Relaxed structures: amorphous Ga30Sb11Se59

A learned potential made each cell by melting and quenching, and DFT then relaxed it at 0 K.

A cell of the glass, with its volume free (Ga29Sb11Se58), relaxed in r2SCAN+rVV10:
98
Lattice="13.8718 0 0 0 13.8718 0 0 0 13.8718" pbc="T T T"
Se 2.95 2.448 0.244
Se 11.961 6.271 0.513
Ga 10.517 11.622 0.63
Ga 3.626 0.094 0.654
Se 1.82 12.446 0.827
Se 7.137 9.936 0.932
Se 12.375 13.195 1.071
Se 7.427 1.658 1.181
Sb 7.237 12.695 1.369
Ga 9.433 2.833 1.713
Se 1.535 5.28 2.001
Se 3.825 7.844 2.004
Ga 13.572 6.817 2.244
Sb 13.326 3.648 2.266
Se 5.033 4.489 2.277
Sb 6.352 6.835 2.418
Ga 10.639 6.234 2.496
Se 13.77 9.165 2.486
Se 8.729 4.877 2.74
Se 9.408 11.755 2.83
Se 4.183 0.793 3.048
Ga 6.08 2.368 2.98
Ga 11.17 13.329 3.18
Se 9.955 8.453 3.267
Sb 2.916 9.848 3.342
Se 10.811 1.83 3.524
Se 5.328 10.821 3.693
Se 0.579 2.04 3.956
Se 12.391 5.485 4.024
Ga 12.147 9.369 4.22
Sb 2.437 3.8 4.42
Se 12.676 11.96 4.569
Ga 4.553 12.83 4.661
Se 7.101 3.009 5.076
Sb 6.097 7.678 5.343
Ga 9.423 2.146 5.487
Ga 9.709 8.306 5.734
Se 1.972 8.801 5.674
Se 2.399 12.498 5.713
Se 8.345 10.252 5.964
Se 4.658 5.647 6.053
Se 0.99 5.027 6.173
Se 6.331 13.404 6.174
Se 8.246 6.382 6.316
Se 9.705 13.764 6.324
Se 11.997 8.414 6.375
Ga 5.769 1.816 6.726
Se 3.439 2.356 6.684
Ga 2.602 6.67 6.684
Ga 12.067 12.883 6.736
Se 10.47 3.781 6.753
Ga 2.794 10.515 7.229
Ga 2.478 0.271 7.515
Se 13.806 0.708 7.498
Se 5.039 10.065 7.786
Ga 8.893 10.527 8.206
Ga 5.532 12.335 8.255
Se 11.194 11.553 8.611
Ga 9.199 3.28 8.672
Ga 9.693 13.484 8.74
Se 6.877 2.319 8.836
Ga 8.09 6.605 8.806
Se 1.072 10.959 8.779
Se 13.196 4.364 8.97
Se 2.439 7.193 9.141
Se 3.893 13.647 9.377
Ga 13.053 1.956 9.464
Se 5.757 6.287 9.466
Se 7.701 12.276 9.529
Se 9.095 8.627 9.615
Se 10.565 1.55 9.923
Ga 1.489 5.133 9.937
Ga 0.835 8.896 9.916
Se 3.1 3.279 9.982
Ga 5.544 3.955 10.247
Se 9.285 5.05 10.179
Se 12.477 8.194 10.223
Sb 12.098 4.895 11.342
Se 5.408 9.494 11.42
Se 0.133 1.296 11.605
Se 12.924 12.019 11.627
Ga 5.833 7.06 11.823
Ga 1.79 2.988 12.072
Ga 12.645 9.67 12.056
Sb 1.594 11.933 12.07
Sb 8.22 9.494 12.242
Se 6.512 3.311 12.303
Se 0.755 5.208 12.264
Se 1.299 9.301 12.425
Se 8.001 6.996 12.827
Sb 11.249 0.649 12.864
Se 3.91 6.177 12.895
Se 5.29 12.941 13.105
Se 8.904 12.887 13.152
Se 10.691 3.031 13.59
Ga 4.806 4.134 13.692
Se 10.845 9.409 13.684
Sb 4.728 10.33 13.822

A cell of the glass, with its volume free (Ga31Sb11Se60), relaxed in r2SCAN+rVV10:
102
Lattice="14.1438 0 0 0 14.1438 0 0 0 14.1438" pbc="T T T"
Ga 3.575 6.932 0.025
Se 10.404 12.509 0.248
Ga 9.568 5.718 0.506
Se 11.291 2.289 0.56
Sb 11.356 8.714 0.663
Sb 2.541 2.98 0.789
Se 8.348 7.842 0.786
Se 1.34 6.488 0.997
Se 13.925 13.562 1.034
Se 4.768 8.439 1.33
Sb 3.143 13.226 1.282
Sb 6.012 4.241 1.61
Se 8.101 1.14 1.994
Ga 6.352 6.825 1.968
Ga 0.462 8.535 2.023
Ga 13.006 1.304 2.096
Se 5.182 11.913 2.212
Ga 10.062 2.455 2.664
Se 1.691 10.535 2.682
Se 10.125 4.884 2.909
Se 0.424 2.899 2.986
Ga 14.063 12.356 3.056
Sb 8.275 12.912 3.139
Se 12.78 7.707 3.272
Se 3.775 0.981 3.432
Se 11.847 11.389 3.384
Se 4.142 4.628 3.455
Se 11.565 1.267 4.18
Ga 4.794 13.082 4.248
Se 7.006 7.071 4.327
Ga 1.622 1.316 4.509
Ga 10.506 13.185 4.575
Ga 8.706 5.448 4.787
Ga 12.477 9.534 4.799
Ga 2.304 10.181 5.001
Se 1.45 6.004 5.14
Se 0.447 13.449 5.053
Se 6.903 13.977 5.145
Ga 5.72 5.035 5.164
Se 4.086 8.568 5.233
Se 7.586 3.353 5.432
Se 7.317 10.323 5.903
Sb 12.417 4.019 6.036
Se 10.527 9.092 6.033
Se 3.525 12.064 6.09
Se 0.262 9.844 6.251
Se 2.21 2.233 6.634
Ga 3.233 6.66 6.583
Ga 0.444 7.42 6.717
Ga 5.108 10.266 6.665
Ga 7.894 12.433 6.847
Se 10.208 12.964 6.918
Se 9.241 6.141 7.061
Ga 0.032 2.447 7.45
Se 4.965 5.298 7.37
Se 10.736 2.704 7.654
Ga 8.576 3.943 7.664
Se 12.848 6.166 7.742
Se 13.371 0.081 8.205
Sb 11.145 8.209 8.37
Se 2.148 7.834 8.463
Sb 6.999 7.782 8.629
Se 12.503 10.46 8.821
Se 6.669 13.124 8.906
Se 5.014 9.605 9.103
Se 2.088 11.462 9.126
Se 8.723 9.629 9.227
Se 7.302 3.416 9.62
Se 14.048 3.665 9.556
Ga 1.067 13.519 9.646
Ga 11.62 3.492 9.85
Ga 6.872 10.979 9.951
Sb 8.794 0.667 10.144
Se 2.802 0.975 10.148
Se 10.148 12.461 10.244
Ga 12.158 13.88 10.301
Se 3.323 4.561 10.535
Ga 1.968 6.484 10.508
Se 10.627 5.515 10.557
Sb 0.216 10.373 10.576
Ga 1.685 2.967 11.103
Ga 8.459 4.845 11.201
Se 13.844 6.637 11.23
Se 6.934 6.89 11.241
Se 11.186 1.666 11.36
Se 13.887 12.859 11.652
Sb 4.298 13.605 11.878
Se 2.937 8.161 12.14
Se 10.483 9.221 12.208
Se 7.128 10.847 12.422
Ga 9.561 11.506 12.431
Se 7.726 0.626 12.493
Ga 8.143 8.569 12.542
Se 3.01 11.813 13.033
Ga 0.702 7.676 13.057
Se 0.647 2.838 13.24
Se 8.324 4.065 13.496
Se 4.469 4.688 13.67
Se 4.406 1.033 14.046
Ga 9.526 0.56 14.126
Se 11.777 6.294 14.056
Se 13.772 9.64 14.064

A cell of the glass, with its volume free (Ga29Sb11Se58), relaxed in r2SCAN+rVV10:
98
Lattice="13.9418 0 0 0 13.9418 0 0 0 13.9418" pbc="T T T"
Se 4.019 2.275 0.158
Ga 8.369 4.435 0.344
Se 7.756 2.158 0.519
Se 2.929 6.083 0.483
Se 10.021 8.163 0.617
Se 12.662 12.635 0.6
Ga 7.654 8.226 0.697
Sb 10.793 0.575 1.038
Se 12.837 2.186 1.033
Ga 1.247 10.935 0.982
Ga 12.138 4.439 1.124
Se 6.568 6.01 1.079
Se 3.885 10.059 1.074
Sb 3.685 13.765 1.112
Sb 1.917 3.854 1.411
Ga 2.986 7.965 1.992
Se 10.007 4.962 2.109
Sb 5.805 2.72 2.166
Se 1.555 0.093 2.556
Se 9.622 11.729 2.62
Se 13.735 5.384 2.683
Se 0.801 8.684 2.736
Se 7.081 9.308 2.722
Se 5.528 0.243 2.963
Ga 6.445 7.112 3.257
Se 11.369 8.209 3.641
Se 11 1.019 3.691
Se 3.094 3.778 3.735
Ga 9.871 3.278 3.854
Se 4.143 7.034 4.013
Se 13.222 11.924 4.043
Ga 11.101 10.482 4.104
Ga 2.121 1.679 4.173
Se 7.746 2.542 4.606
Ga 0.889 10.133 4.645
Se 3.246 10.881 4.589
Sb 9.105 13.252 4.618
Ga 13.294 4.404 4.818
Se 8.023 6.296 4.974
Se 13.902 2.106 5.353
Ga 4.347 8.907 5.517
Se 11.011 4.49 5.643
Ga 11.446 7.06 5.695
Se 13.851 6.422 6.112
Se 3.317 1.037 6.222
Ga 7.341 4.295 6.182
Se 6.556 9.816 6.157
Se 10.257 11.393 6.244
Sb 4.646 12.691 6.175
Se 4.974 4.341 6.702
Sb 12.853 12.132 6.665
Ga 8.063 7.875 6.82
Se 0.08 9.846 6.914
Se 6.767 0.622 7.383
Ga 1.304 1.905 7.393
Se 10.331 8.1 7.492
Se 3.415 8.028 7.584
Se 10.841 0.83 7.689
Se 1.982 4.128 8.025
Ga 13.875 5.405 8.286
Ga 4.923 6.203 8.329
Ga 5.785 2.661 8.353
Ga 8.75 1.48 8.508
Se 8.055 3.823 8.513
Se 3.882 11.886 8.476
Sb 5.447 9.624 8.73
Se 7.087 7.133 8.858
Se 0.473 0.539 9.071
Ga 12.352 1.689 9.342
Se 12.083 4.131 9.404
Se 7.865 11.205 9.395
Se 4.342 1.874 10.026
Se 0.162 7.001 10.013
Sb 6.176 13.179 10.183
Ga 2.903 3.788 10.304
Se 4.334 5.688 10.588
Se 12.063 11.835 10.659
Se 8.344 0.844 10.847
Se 10.435 8.678 10.92
Sb 1.214 10.745 10.905
Se 3.571 9.57 11.022
Ga 13.522 4.992 11.263
Ga 8.468 10.086 11.44
Ga 10.197 13.317 11.355
Se 11.766 1.268 11.766
Ga 2.292 7.151 11.857
Se 1.236 3.442 11.966
Se 8.796 5.068 12.056
Se 1.699 13.031 12.096
Ga 13.286 13.348 12.298
Se 6.724 8.705 12.407
Ga 10.225 6.849 12.57
Se 5.705 12.585 12.733
Se 0.367 9.319 12.876
Ga 4.939 10.337 12.886
Sb 11.526 10.267 12.933
Se 9.193 11.824 13.017
Se 12.495 6 13.202

A cell of the glass, with its volume free (Ga31Sb11Se60), relaxed in r2SCAN+rVV10:
102
Lattice="14.0803 0 0 0 14.0803 0 0 0 14.0803" pbc="T T T"
Se 13.881 3.685 0.003
Se 6.432 8.105 0.271
Se 10.256 5.213 0.515
Ga 6.47 5.765 0.731
Ga 12.589 9.014 0.779
Se 3.643 12.744 0.96
Se 13.855 13.99 1.021
Se 10.537 1.476 1.071
Se 4.399 4.617 1.133
Se 7.791 12.018 1.242
Se 13.308 6.881 1.445
Se 2.848 8.586 1.828
Se 6.163 1.733 2.079
Se 11.982 11.016 2.185
Ga 1.833 13.72 2.246
Ga 6.441 8.883 2.479
Ga 9.545 11.028 2.49
Ga 12.424 1.325 2.551
Se 2.397 2.012 2.57
Ga 3.319 10.9 2.646
Se 7.624 5.58 2.989
Ga 0.868 7.636 2.957
Se 8.904 8.741 2.983
Se 12.884 3.508 3.332
Ga 4.161 5.294 3.356
Se 5.453 10.663 3.666
Ga 4.392 1.666 3.834
Ga 6.984 3.339 3.778
Sb 7.286 14.048 3.771
Se 1.642 12.073 3.937
Se 5.917 6.913 4.034
Ga 0.93 3.145 4.196
Se 1.878 5.59 4.192
Se 11.209 6.489 4.165
Se 12.083 0.162 4.667
Se 8.662 2 4.741
Se 0.23 9.023 4.762
Se 9.618 11.93 4.799
Sb 12.345 11.373 4.894
Se 4.936 3.693 5.086
Ga 9.165 9.522 5.249
Se 5.03 13.939 5.179
Ga 12.621 7.57 5.717
Sb 10.607 4.741 5.904
Se 3.459 8.417 6.148
Se 1.318 2.266 6.367
Se 8.091 5.197 6.496
Se 7.196 9.334 6.544
Ga 13.397 0.941 6.569
Ga 1.886 6.701 6.645
Se 11.124 9.326 6.651
Sb 2.337 13.448 7.201
Se 13.755 6.234 7.321
Sb 5.345 6.877 7.285
Se 13.928 12.935 7.696
Sb 9.277 1.252 8.011
Se 11.978 2.42 7.974
Se 3.277 5.391 8.181
Se 7.104 13.372 8.342
Sb 9.634 5.937 8.408
Se 3.881 11.463 8.442
Sb 8.56 8.723 8.642
Sb 6.04 3.618 8.728
Se 3.667 1.273 8.805
Se 10.631 13.422 9.407
Se 6.002 8.109 9.521
Se 1.435 8.628 9.615
Ga 4.966 13.398 9.554
Se 8.384 3.007 9.678
Se 11.983 9.996 9.96
Ga 13.001 2.546 10.153
Se 0.949 3.918 10.168
Ga 8.402 12.924 10.27
Ga 2.754 10.535 10.444
Sb 3.573 6.937 10.644
Ga 3.024 2.582 10.801
Se 4.893 4.103 11.136
Ga 13.624 8.791 11.139
Se 13.445 0.518 11.323
Se 12.564 6.529 11.276
Se 1.489 12.315 11.292
Se 11.02 3.107 11.478
Se 8.274 10.855 11.535
Ga 10.902 0.445 11.632
Se 8.473 6.417 11.581
Ga 10.688 10.539 11.819
Se 5.413 13.116 11.841
Se 8.429 0.506 12.123
Ga 0.239 5.13 12.18
Se 4.037 9.407 12.202
Ga 3.2 13.173 12.625
Ga 10.54 6.733 12.698
Se 2.778 1.539 12.99
Se 2.207 6.264 12.968
Se 11.284 12.485 13.144
Sb 8.086 4.385 13.176
Ga 0.384 1.445 13.304
Se 0.132 9.93 13.26
Ga 8.86 12.537 13.331
Ga 2.176 8.66 13.561
Se 10.451 8.93 13.712
Ga 11.489 3.222 13.863

A cell of the glass, with its volume free (Ga29Sb11Se58), relaxed in r2SCAN+rVV10:
98
Lattice="13.8806 0 0 0 13.8806 0 0 0 13.8806" pbc="T T T"
Se 10.146 4.604 0.086
Sb 2.415 12.653 0.203
Se 5.57 13.151 0.188
Ga 0.422 8.374 0.312
Ga 11.609 12.467 0.398
Se 2.184 6.597 0.463
Sb 6.995 8.243 0.546
Se 10.323 10.37 0.69
Se 13.189 2.749 1.177
Se 10.023 0.147 1.302
Se 6.081 5.84 1.251
Se 13.699 12.893 1.506
Se 2.949 10.716 2.005
Sb 11.771 5.121 2.117
Ga 5.105 0.479 2.236
Se 2.657 0.664 2.289
Ga 3.835 6.184 2.382
Ga 11.444 1.646 2.489
Se 6.556 2.272 2.569
Se 13.636 8.778 2.677
Ga 11.237 9.301 2.729
Ga 0.636 11 2.81
Se 10.097 7.272 3.244
Se 10.062 3.546 3.438
Se 3.084 4.239 3.504
Sb 8.499 11.951 3.56
Ga 2.904 12.552 3.703
Se 4.058 8.086 3.962
Se 5.295 12.606 3.965
Ga 5.231 3.401 4.194
Se 7.407 9.674 4.203
Se 11.041 11.267 4.222
Se 12.344 0.93 4.556
Se 6.65 5.303 4.757
Se 13.103 5.151 4.908
Se 1.108 11.765 5.019
Ga 11.77 3.144 5.222
Ga 11.38 6.795 5.321
Se 8.541 13.642 5.551
Se 1.5 2.418 5.707
Sb 1.896 7.901 5.73
Ga 5.057 6.729 5.767
Ga 6.137 13.656 5.959
Se 5.379 2.063 6.394
Se 12.501 8.58 6.525
Ga 6.893 9.994 6.472
Ga 0.313 0.313 6.554
Sb 8.295 3.864 6.645
Ga 11.016 10.433 6.595
Se 9.646 6.206 6.96
Se 3.17 6.078 7.19
Se 2.758 9.735 7.243
Ga 3.031 1.962 7.362
Se 10.779 2.723 7.401
Se 6.242 7.89 7.467
Se 5.761 11.85 7.552
Se 8.969 9.887 7.753
Se 11.379 12.421 8.026
Se 2.877 13.601 8.097
Se 13.568 5.36 8.307
Ga 11.192 4.878 8.376
Sb 8.596 12.425 8.468
Ga 3.912 8.163 8.693
Se 7.187 4.507 8.922
Se 13.209 1.403 9.13
Se 2.857 3.554 9.322
Se 0.388 11.386 9.41
Ga 0.417 3.44 9.629
Ga 1.105 13.76 9.677
Se 9.312 1.315 9.89
Ga 11.994 11.368 10.2
Ga 7.285 2.563 10.288
Se 5.435 0.897 10.486
Se 11.148 9.177 10.503
Sb 5.508 9.557 10.483
Se 10.574 5.237 10.634
Se 1.987 7.768 10.555
Sb 12.899 6.491 10.827
Se 3.797 11.437 10.826
Ga 1.791 10.144 10.959
Se 8.275 11.52 10.963
Ga 3.376 2.095 11.14
Se 5.103 5.9 11.211
Se 1.613 0.681 11.9
Se 11.714 13.151 11.921
Se 0.223 4.33 11.967
Sb 9.059 13.707 12.005
Ga 3.52 7.225 12.382
Se 8.43 7.592 12.45
Se 7.479 3 12.754
Sb 11.808 3.063 12.8
Ga 10.578 8.709 12.775
Ga 5.685 1.333 12.908
Se 0.579 10.427 13.01
Ga 5.619 4.569 13.058
Se 4.876 9.198 13.077
Se 3.845 2.924 13.433
Se 12.318 7.154 13.564

A cell of the glass, with its volume free (Ga31Sb11Se60), relaxed in r2SCAN+rVV10:
102
Lattice="14.0736 0 0 0 14.0736 0 0 0 14.0736" pbc="T T T"
Se 3.002 1 0.043
Ga 3.627 7.354 0.092
Se 12.922 1.216 0.281
Se 4.314 4.993 0.439
Ga 1.444 10.001 0.407
Ga 1.039 2.199 0.558
Sb 6.405 10.763 0.672
Ga 2.65 12.896 0.83
Se 8.256 5.473 1.081
Se 11.767 7.422 1.215
Se 9.601 1.576 1.298
Se 8.686 9.445 1.58
Se 2.056 8.052 1.72
Se 0.49 11.921 1.654
Sb 13.945 5.557 2.13
Se 7.908 12.855 2.066
Se 5.903 2.3 2.281
Ga 8.247 3.159 2.267
Ga 11.715 1.845 2.36
Se 1.376 3.253 2.738
Ga 8.074 7.405 2.775
Se 4.055 12.701 2.892
Se 11.729 4.254 3.012
Sb 4.811 10.161 2.996
Ga 6.08 13.997 3.088
Se 5.835 7.011 3.382
Ga 8.538 10.983 3.514
Se 12.375 0.597 4.211
Sb 12.455 9.293 4.156
Ga 0.239 1.907 4.522
Se 13.897 6.698 4.52
Se 9.654 7.233 4.511
Se 1.956 0.195 4.731
Ga 6.207 2.674 4.67
Se 8.551 3.247 4.71
Se 0.708 10.318 4.699
Se 10.597 11.431 4.666
Se 6.582 10.667 4.851
Ga 12.705 4.693 5.27
Se 3.299 7.407 5.281
Se 5.983 0.411 5.538
Se 4.203 3.722 5.492
Ga 8.957 5.383 5.825
Sb 5.826 7.864 5.888
Ga 3.682 1.359 5.96
Se 0.278 3.386 6.354
Se 3.598 11.491 6.556
Se 12.195 8.767 6.739
Ga 1.816 13.108 6.942
Se 11.06 4.955 7.028
Ga 0.207 10.109 7.007
Sb 1.905 6.516 7.222
Se 7.092 5.839 7.297
Sb 10.564 10.796 7.413
Ga 5.219 4.256 7.689
Se 8.677 9.063 7.68
Se 13.807 12.341 7.803
Se 10.678 0.732 7.977
Se 2.727 0.98 8.163
Se 7.853 12.669 8.378
Se 6.352 2.402 8.624
Ga 3.42 10.297 8.627
Ga 11.183 2.971 8.68
Se 1.478 8.81 8.687
Sb 4.858 13.443 8.844
Se 3.683 5.643 8.863
Se 5.467 8.961 9.178
Ga 7.512 10.443 9.254
Se 13.267 2.764 9.84
Se 9.366 4.105 9.793
Se 11.717 9.57 9.886
Sb 10.592 7.084 10.001
Sb 11.682 13.961 10.23
Se 3.36 11.923 10.304
Se 13.016 6.541 10.713
Sb 0.078 11.147 10.742
Ga 7.9 13.297 10.723
Ga 5.666 2.435 10.917
Se 3.362 2.889 11.087
Se 6.688 5.911 11.091
Ga 10.809 11.528 11.067
Ga 5.19 7.721 11.306
Se 5.698 14.067 11.383
Ga 12.925 4.333 11.545
Se 8.275 10.989 11.526
Ga 9.285 2.938 11.808
Se 2.854 7.145 11.818
Se 9.654 0.515 11.886
Se 0.693 13.262 12.074
Ga 2.994 4.729 12.435
Se 9.787 7.927 12.404
Se 0.077 9.193 12.638
Se 7.095 2.838 12.907
Se 11.123 3.913 13.215
Se 0.717 4.319 13.284
Ga 6.462 5.177 13.323
Ga 11.85 9.091 13.467
Se 11.229 11.531 13.58
Se 5.835 8.251 13.678
Se 3.464 11.021 13.65
Ga 10.372 6.09 13.881
Ga 13.299 12.875 13.862
